Relaxed surfaces of Ga2SnMgAs4 (I-4)

Miller indices refer to the conventional cell with roughly a = 5.8 Å, c = 11.6 Å. A slab's termination, or an adsorbate's site, needn't be the most stable one. Unless it was free, the lattice is the bulk crystal's, which may come from another functional.

A (102) slab (20 As, 10 Ga, 5 Mg and 5 Sn atoms), relaxed in r2SCAN+rVV10 with the first 8 atoms held:
40
Lattice="5.8471 0 0 0 16.4711 0 0 0 22.725" pbc="T T F"
As 1.445 0.091 11.278
Ga 2.924 2.042 11.34
As 1.582 4.09 11.306
Ga 2.924 6.16 11.34
Mg 2.924 10.278 11.34
As 1.341 12.302 11.329
Sn 2.924 14.395 11.34
As 1.478 8.156 11.447
As 1.491 4.243 6.843
As 1.092 0.096 6.992
As 1.392 8.242 7.045
As 1.258 12.223 7.043
Mg 2.497 14.425 7.53
Sn 2.56 2.063 7.675
Ga 2.561 6.219 7.704
Ga 2.526 10.327 7.72
Mg 0.119 4.11 9.127
As 4.402 10.436 9.244
Ga 0.09 12.395 9.164
As 4.487 14.393 9.192
Ga 0.041 16.424 9.236
As 4.332 6.116 9.313
Sn 5.829 8.259 9.276
As 4.476 1.998 9.41
As 4.315 1.961 13.356
Sn 0.014 4.088 13.439
As 4.356 6.241 13.383
As 4.565 10.237 13.355
Ga 5.845 12.346 13.407
Ga 0.057 8.142 13.475
As 4.438 14.354 13.483
Mg 0.137 16.452 13.576
Ga 2.508 1.973 14.997
Sn 2.561 10.281 14.958
Ga 2.549 14.44 14.979
Mg 2.509 6.053 15.174
As 1.269 12.442 15.567
As 1.212 3.881 15.74
As 1.19 8.249 15.662
As 1.521 16.412 15.807

A (121) slab (20 As, 10 Ga, 5 Mg and 5 Sn atoms), relaxed in r2SCAN+rVV10 with the first 15 atoms held:
40
Lattice="7.1225 0 0 0.0777 10.9134 0 0 0 26.8295" pbc="T T F"
As 3.636 9.469 11.12
Mg 1.239 8.581 11.379
As 2.463 2.373 11.607
Sn 7.123 1.566 12.017
As 1.151 6.169 12.262
Ga 5.961 5.465 12.655
As 7.151 10.081 13.078
Ga 4.8 9.364 13.292
As 5.959 3.238 13.671
Mg 3.561 2.35 13.93
As 4.863 7.055 14.158
Sn 2.4 6.248 14.568
As 3.551 10.851 14.813
Ga 1.239 10.147 15.205
As 2.35 3.849 15.629
As 3.281 8.612 7.306
As 2.543 0.08 7.787
Ga 1.556 7.083 8.112
As 1.669 4.711 8.256
Ga 0.419 10.79 8.735
Mg 6.443 4.062 9.043
As 7.03 8.5 9.082
Sn 4.588 7.784 9.479
As 5.916 1.539 9.629
Ga 3.537 0.712 10.023
As 4.717 5.355 10.483
Ga 2.322 4.67 10.638
Ga 7.117 3.126 15.828
As 1.185 7.915 16.199
Mg 5.839 7.204 16.603
As 7.105 0.779 16.701
Sn 4.683 10.905 17.186
As 5.859 4.714 17.261
Ga 3.62 3.819 17.822
Ga 2.798 7.535 17.98
As 4.798 8.669 18.517
Mg 1.366 1.299 18.784
As 3.847 1.682 19.008
Sn 0.541 4.069 19.048
As 2.622 5.565 19.376

A (110) slab (12 As, 6 Ga, 3 Mg and 3 Sn atoms), relaxed in r2SCAN+rVV10 with the first 8 atoms held:
24
Lattice="7.1225 0 0 -2.3224 6.7332 0 0 0 24.8267" pbc="T T F"
As 3.564 2.446 11.295
Ga 3.561 0 11.391
Mg -1.161 3.367 11.391
As -1.073 5.933 11.488
As 2.45 5.989 13.385
Ga 0 0 13.459
As -0.063 2.465 13.532
Sn 2.4 3.367 13.459
As 3.457 2.74 7.107
As -1.327 5.915 7.051
Mg 3.301 0.228 7.58
Ga 5.573 3.617 7.717
As 0.07 2.633 9.236
Ga 2.448 3.338 9.218
Sn 0.001 0.014 9.278
As 2.354 5.812 9.423
As -1.073 5.801 15.414
As 3.66 2.53 15.63
Ga -1.144 3.347 15.557
Mg 1.352 6.677 15.646
Ga 2.149 3.646 17.122
Sn 6.853 0.158 17.168
As -0.054 2.712 17.733
As 2.333 5.886 18.021

A (100) slab (16 As, 8 Ga, 4 Mg and 4 Sn atoms), relaxed in r2SCAN+rVV10:
32
Lattice="5.8471 0 0 0 11.5992 0 0 0 26.047" pbc="T T F"
As 3.707 9.605 7.175
As 1.883 7.868 7.282
Sn 2.589 0.062 8.547
Ga 5.716 8.843 8.58
Mg 0.65 2.172 8.924
Ga 2.652 6.364 8.991
As 1.618 4.361 9.987
As 4.358 1.379 10.12
As 4.58 7.235 10.055
As 1.174 10.159 10.184
Mg 2.882 8.698 11.445
Ga 3.012 2.91 11.49
Ga 5.765 0.035 11.613
Sn 0.059 5.71 11.659
As 1.427 1.523 12.878
As 4.464 10.053 12.98
As 4.307 4.253 13.067
As 1.496 7.322 13.169
Ga 3.006 5.835 14.434
Sn 2.865 11.51 14.388
Mg 0.041 2.899 14.602
Ga 5.759 8.71 14.557
As 1.749 4.36 15.863
As 4.413 7.179 15.927
As 4.191 1.436 15.992
As 1.306 10.161 16.06
Ga 0.271 0.564 17.056
Mg 2.274 7.972 17.123
Ga 3.054 3.044 17.467
Sn 0.335 5.862 17.5
As 1.04 2.069 18.765
As 5.064 3.806 18.872

A (321) slab (28 As, 14 Ga, 7 Mg and 7 Sn atoms), relaxed in r2SCAN+rVV10 with the first 21 atoms held:
56
Lattice="7.1225 0 0 2.2447 17.3334 0 0 0 25.9641" pbc="T T F"
As 8.209 10.186 11.087
Ga 4.722 2.283 11.175
As 2.372 2.989 11.424
Ga 8.206 12.585 11.577
As 5.894 13.385 11.674
Sn 2.322 5.553 11.978
As 6.982 6.446 12.122
Mg 5.806 15.854 12.38
As 3.409 16.725 12.693
Ga 7.045 8.822 12.781
As 4.694 9.527 13.03
Ga 1.161 1.79 13.183
As 5.972 2.59 13.28
Sn 4.645 12.092 13.584
As 2.182 12.985 13.728
Mg 5.884 5.06 13.986
As 3.486 5.93 14.299
Ga 2.245 15.361 14.387
As 7.017 16.066 14.636
Ga 3.484 8.329 14.789
As 8.294 9.129 14.886
As 2.189 4.067 7.08
Sn 4.25 2.55 7.539
As 7.019 7.058 8.006
As 6.966 14.196 8.109
As 3.649 17.262 8.307
Ga 2.085 5.995 8.427
As 4.634 10.648 8.494
Ga 5.778 16.256 8.871
Mg 1.215 2.523 9.053
Sn 6.743 9.372 9.116
As 5.908 3.518 9.428
Ga 5.489 12.709 9.384
As 1.897 13.774 9.541
Ga 5.898 5.908 9.941
As 3.614 6.86 10.098
Sn 2.333 16.262 10.323
Mg 3.549 9.425 10.646
As 7.066 17.262 10.604
Sn 4.704 1.335 15.221
As 2.192 2.106 15.386
Mg 8.485 11.601 15.717
As 6.034 12.427 15.814
Ga 5.526 14.752 15.929
Ga 2.264 4.555 16.065
As 7.032 5.381 16.29
As 3.302 15.174 16.689
Mg 0.731 0.623 16.959
As 4.582 8.929 17.018
Sn 7.224 7.971 17.053
Ga 4.266 11.391 17.059
Ga 5.455 4.013 17.499
As 5.567 1.572 17.66
As 2.58 12.965 17.729
Mg 2.926 7.206 17.998
As 3.285 4.697 18.282

A (312) slab (24 As, 12 Ga, 6 Mg and 6 Sn atoms), relaxed in r2SCAN+rVV10 with the first 16 atoms held:
48
Lattice="7.1225 0 0 -2.4777 15.8027 0 0 0 23.6922" pbc="T T F"
Ga 4.722 0.705 10.683
Ga 5.884 4.656 10.683
Sn -0.078 8.607 10.683
Mg 1.084 12.557 10.683
As 3.572 5.389 11.02
As 2.372 1.301 11.136
As 4.582 9.414 11.093
As -1.314 13.291 11.247
Sn 2.322 3.574 12.445
Mg 3.484 7.525 12.445
Ga 4.645 11.476 12.445
Ga -1.317 15.426 12.445
As 5.972 0.356 12.781
As -0.14 4.381 12.854
As 2.294 12.071 12.897
As 1.086 8.259 13.009
As -1.4 15.438 7.161
As 2.134 3.865 7.299
As 3.181 7.618 7.344
As 4.474 11.474 7.361
Sn 4.101 2.347 7.627
Mg 5.412 6.606 7.649
Ga 0.878 15.554 7.705
Ga -0.532 10.902 8.032
Mg 1.165 1.772 8.783
Ga 2.476 5.756 8.829
Ga 3.697 9.493 8.79
Sn 4.76 13.734 8.877
As 1.322 10.37 9.281
As 2.241 14.424 9.311
As 0.076 6.291 9.355
As 5.909 2.531 9.471
Ga -0.02 6.452 14.222
Ga 1.029 10.334 14.299
Sn 2.425 14.349 14.265
Mg 5.866 2.446 14.36
As -0.079 15.056 14.543
As 4.795 7.042 14.629
As -1.352 11.037 14.574
As 3.345 3.239 14.858
Ga 3.064 5.632 15.425
Ga 1.783 1.4 15.485
Mg -1.649 13.36 15.657
Sn 4.684 9.147 16.3
As 1.209 6.824 16.356
As 1.921 9.248 16.353
As 6.813 1.345 16.583
As 3.538 14.803 16.621

A (114) slab (20 As, 10 Ga, 5 Mg and 5 Sn atoms), relaxed in r2SCAN+rVV10 with the first 16 atoms held:
40
Lattice="8.2691 0 0 4.1345 10.1002 0 0 0 25.1536" pbc="T T F"
Sn 4.135 6.66 10.79
Ga 8.269 6.66 10.79
As 4.208 9.283 10.76
As 8.195 9.125 10.871
As 6.105 2.485 11.908
As 2.164 2.364 11.993
Ga 6.202 10.018 11.977
Mg 10.336 10.018 11.977
As 8.343 5.898 13.134
Ga 4.135 3.275 13.164
Sn 8.269 3.275 13.164
As 4.061 5.74 13.245
As 6.105 9.2 14.282
Mg 6.202 6.633 14.351
Ga 10.336 6.633 14.351
As 10.433 9.079 14.367
As 6.119 9.6 6.845
As 10.425 9.471 6.996
Mg 6.192 7.345 7.835
Ga 10.295 7.492 8.059
As 8.132 2.498 8.184
As 4.224 2.655 8.221
Ga 0.121 0.117 8.388
Sn 4.044 0.106 8.383
Mg 2.007 3.002 9.442
Ga 6.221 3.083 9.493
As 10.236 5.728 9.573
As 6.296 5.618 9.657
As 4.132 2.478 15.566
Sn 8.229 9.934 15.561
As 8.249 2.249 15.651
Ga 4.196 9.809 15.658
Ga 6.241 3.361 16.235
Mg 1.992 3.56 16.514
As 6.082 5.646 16.84
As 10.287 6.086 16.781
Ga 8.066 6.906 17.259
As 7.456 9.146 17.989
As 4.966 9.33 17.961
Sn 4.154 6.755 18.441

A (121) slab (40 As, 20 Ga, 10 Mg and 10 Sn atoms), relaxed in r2SCAN+rVV10 with the first 32 atoms held:
80
Lattice="10.9137 0 0 -0.1014 14.2447 0 0 0 27.0745" pbc="T T F"
As 5.382 2.41 11.182
As 5.331 9.533 11.182
Ga 4.648 4.756 11.396
Ga 4.598 11.878 11.396
As 9.444 3.554 11.775
As 9.393 10.676 11.775
Mg 8.539 5.945 12.034
Mg 8.488 13.067 12.034
As 2.34 4.676 12.262
As 2.289 11.799 12.262
Sn 1.566 0.011 12.672
Sn 1.516 7.133 12.672
As 6.127 6.016 12.917
As 6.076 13.138 12.917
Ga 5.457 1.2 13.309
Ga 5.406 8.322 13.309
As 10.081 0.044 13.733
As 10.03 7.166 13.733
Ga 9.347 2.389 13.947
Ga 9.297 9.511 13.947
As 3.229 1.187 14.326
As 3.179 8.309 14.326
Mg 2.324 3.578 14.585
Mg 2.273 10.7 14.585
As 7.039 2.31 14.813
As 6.988 9.432 14.813
Sn 6.215 4.767 15.222
Sn 6.164 11.889 15.222
As 10.826 3.649 15.467
As 10.775 10.771 15.467
Ga 10.105 5.956 15.86
Ga 10.054 13.078 15.86
As 4.831 9.794 7.111
Sn 3.228 12.019 7.298
As 7.109 10.472 7.601
As 7.701 3.363 7.681
Sn 3.169 4.041 8.422
As 0.619 11.616 8.404
As 0.593 4.613 8.471
Ga 6.977 5.352 8.653
Ga 6.868 12.609 8.703
As 4.705 6.005 9.231
Mg 3.961 8.546 9.218
As 4.627 13.15 9.278
Ga -0.027 13.724 9.281
Mg 3.95 1.318 9.357
Ga -0.017 6.774 9.373
As 8.505 7.055 9.615
As 8.518 14.137 9.622
Sn 7.801 2.408 10.027
Sn 7.706 9.564 10.068
As 1.502 1.208 10.323
As 1.529 8.394 10.336
Ga 0.712 3.53 10.716
Ga 0.689 10.716 10.672
As 3.904 4.773 16.446
Ga 3.096 7.201 16.444
As 3.783 11.808 16.359
Ga 2.913 14.228 16.433
As 7.868 6.048 16.811
As 7.774 13.223 16.83
Mg 6.798 8.394 17.253
As 0.693 0.018 17.415
Mg 6.685 1.316 17.367
As 0.773 7.046 17.439
Sn 10.775 2.527 17.849
Sn 0.02 9.559 17.809
Ga 3.397 10.144 18.149
Ga 8.139 11.348 18.156
Ga 7.392 4.242 18.306
As 4.43 8.029 18.334
As 4.38 0.434 18.441
As 4.934 4.479 18.693
Ga 3.45 2.552 18.888
Mg 2.58 5.913 19.018
Mg 2.199 13.021 18.984
As 8.443 2.326 19.099
As 8.579 9.358 19.121
As 1.46 3.56 19.647
As 1.592 10.603 19.648

A (211) slab (20 As, 10 Ga, 5 Mg and 5 Sn atoms), relaxed in r2SCAN+rVV10 with the first 14 atoms held:
40
Lattice="7.1225 0 0 -0.0777 10.9134 0 0 0 26.6504" pbc="T T F"
As 4.582 10.21 11.26
Ga 5.884 5.448 11.624
As 3.572 6.225 11.838
Ga 4.722 1.549 12.262
As 2.372 2.21 12.612
Mg 3.484 8.564 12.9
As 1.086 9.379 13.338
Sn 2.322 4.665 13.537
As 6.982 5.528 13.811
Ga 1.161 0.766 14.175
As 5.972 1.543 14.389
Ga 7.045 7.781 14.813
As 4.694 8.442 15.163
Mg 5.884 3.882 15.45
As 4.6 0.956 7.351
As 3.297 7.819 7.901
Ga 6.674 0.47 8.206
Mg 5.397 6.387 8.177
Sn 4.655 3.513 8.437
As 2.094 4.078 8.409
Ga 3.674 9.979 8.916
As 1.417 0.034 9.531
Ga 2.42 6.209 9.57
As 0.033 6.85 10.032
Mg 1.241 2.607 10.306
As 5.868 3.129 10.824
Sn 7.003 9.277 10.998
As 3.512 4.763 15.774
Sn 4.708 10.894 16.142
As 2.325 0.873 16.412
Ga 3.499 6.949 16.763
As 1.161 7.87 17.044
Ga 2.612 3.162 17.307
As 0.22 3.66 17.696
Mg 0.675 10.337 17.845
Sn 6.775 6.081 18.16
As 5.512 0.01 18.687
Ga 5.569 2.409 18.715
As 4.367 6.235 19.073
As 3.761 3.838 19.429

A (116) slab (24 As, 12 Ga, 6 Mg and 6 Sn atoms), relaxed in r2SCAN+rVV10 with the first 16 atoms held:
48
Lattice="8.2691 0 0 0 13.6925 0 0 0 23.5839" pbc="T T F"
Sn 0 2.456 10.662
Ga 4.135 2.456 10.662
Mg 2.067 9.303 10.662
Ga 6.202 9.303 10.662
As 1.971 11.843 11.04
As 0.074 5.044 11.088
As 6.299 11.709 11.102
As 4.061 4.869 11.17
Ga 2.067 5.557 12.414
Mg 6.202 5.557 12.414
Ga 0 12.404 12.414
Sn 4.135 12.404 12.414
As 4.208 1.299 12.839
As 6.105 8.097 12.791
As 8.195 1.124 12.921
As 2.164 7.964 12.854
As 1.955 6.027 7.243
As 6.275 5.872 7.326
As 4.012 12.522 7.289
As 0.129 12.547 7.356
Sn 7.476 10.212 7.49
Ga 4.753 10.354 7.653
Mg 1.971 3.605 7.818
Ga 6.247 3.713 8.007
Mg 6.166 12.887 8.744
Ga 2.096 12.774 8.783
Ga 0.075 6.206 8.883
Sn 4.039 6.195 8.864
As 2.155 1.609 9.306
As 6.109 1.796 9.264
As 8.208 8.602 9.411
As 4.191 8.757 9.357
Ga 4.187 8.448 14.242
Sn 8.242 8.686 14.193
Ga 6.144 1.677 14.282
Mg 2.084 1.876 14.297
As 6.098 4.113 14.573
As 2.016 4.484 14.607
As 4.186 10.894 14.584
As 0.155 11.329 14.658
Ga 8.066 5.273 15.234
Ga 2.343 12.204 15.391
Mg 6.159 12.156 15.657
Sn 4.189 4.886 16.344
As 2.923 0.558 16.426
As 7.484 7.372 16.366
As 4.99 7.537 16.381
As 5.397 0.746 16.455

A (233) slab (28 As, 14 Ga, 7 Mg and 7 Sn atoms), relaxed in r2SCAN+rVV10 with the first 20 atoms held:
56
Lattice="10.9137 0 0 4.5976 12.1488 0 0 0 24.5297" pbc="T T F"
Ga 1.516 3.557 10.525
As 11.696 5.895 10.808
Mg 8.539 2.26 10.899
As 7.634 4.652 11.147
Sn 4.648 0.964 11.273
As 3.824 3.452 11.388
Ga 5.355 11.816 11.646
As 10.951 2.006 11.747
Ga 12.379 10.52 12.02
As 7.048 0.709 12.304
Mg 8.488 9.224 12.394
As 7.583 11.616 12.643
Sn 4.598 7.928 12.768
As 14.687 10.416 12.883
Ga 11.621 6.631 13.142
As 10.9 8.969 13.242
Ga 7.73 5.335 13.516
As 6.997 7.673 13.799
Mg 3.84 4.039 13.89
As 2.935 6.431 14.138
As 8.529 5.127 7.344
As 6.166 4.348 7.648
Sn 14.023 10.989 7.734
Ga 10.052 3.259 7.826
As 1.506 3.456 8.023
Ga 6.527 2.018 8.099
Mg 2.148 1.013 8.351
As 8.762 1.339 8.404
As 4.716 0.431 8.603
Ga 10.106 10.34 9.069
As 5.379 11.145 9.228
Ga 6.232 8.942 9.497
Mg 13.171 7.516 9.584
As 12.378 9.921 9.576
Sn 9.27 6.034 9.737
As 8.576 8.619 9.776
Ga 5.496 4.781 10.046
As 4.729 7.168 10.165
As 10.085 5.116 14.306
Sn 10.935 2.567 14.355
Ga 6.963 1.4 14.711
As 6.325 3.819 14.783
Ga 3.167 0.357 15.039
As 2.355 2.616 15.515
Mg 14.416 11.074 15.545
As 6.107 10.762 15.607
As 9.137 1.417 15.819
Sn 10.714 9.811 15.776
As 5.376 0.162 16.098
Ga 6.866 8.489 16.147
Ga 3.268 7.742 16.21
Mg 9.615 6.386 16.414
Sn 5.131 4.463 17.042
As 12.955 9.522 17.115
As 5.243 7.13 17.439
As 8.996 8.583 17.373

A (323) slab (28 As, 14 Ga, 7 Mg and 7 Sn atoms), relaxed in r2SCAN+rVV10 with the first 21 atoms held:
56
Lattice="10.9137 0 0 -4.5976 12.1488 0 0 0 24.5647" pbc="T T F"
As 3.156 1.948 10.601
Mg -2.273 11.667 10.675
As -0.686 3.274 10.801
Sn 9.347 0.814 11.049
As 6.251 4.41 11.147
Ga 5.457 2.111 11.423
As 2.244 5.774 11.646
Ga 1.566 3.407 11.797
As -1.492 7.133 12.097
Mg 8.589 4.703 12.171
As 5.579 8.459 12.296
Sn 4.699 6 12.544
As 1.602 9.596 12.643
Ga 0.809 7.296 12.918
As -2.404 10.959 13.142
Ga -3.082 8.592 13.292
As 9.371 0.17 13.592
Mg 3.941 9.889 13.666
As 5.528 1.495 13.792
Sn 0.051 11.185 14.04
As 1.552 2.632 14.138
As 0.841 2.757 6.972
As 7.93 4.057 7.217
As 4.284 5.169 7.461
Mg 7.107 1.958 8.205
Ga 0.437 0.907 8.295
Sn 3 3.259 8.373
Ga -0.903 4.052 8.439
As 7.005 7.636 8.412
As 0.133 6.214 8.695
Ga 6.407 5.267 8.77
As 3.231 9.107 8.776
Mg 2.659 6.621 9.085
As -0.628 10.343 9.12
Sn -1.575 7.978 9.568
As 6.228 11.294 9.661
Ga 5.349 8.717 9.808
As 6.843 0.467 10.198
Ga 1.545 10.129 10.207
Ga 0.713 0.329 14.462
As 8.603 4.006 14.706
Ga 7.831 1.636 14.797
Mg 3.888 2.976 14.965
As 4.816 5.36 15.193
As 0.814 6.511 15.299
Ga 7.198 5.777 15.462
Ga 3.098 6.97 15.739
As -3.007 8.059 15.719
Sn 0.093 3.942 16.012
Mg -0.477 8.524 16.235
As 3.869 9.13 16.237
As 0.055 11.006 16.662
Ga 2.456 11.028 16.674
As -0.018 0.144 16.882
As 8.47 0.786 17.078
Sn 6.263 9.62 17.231
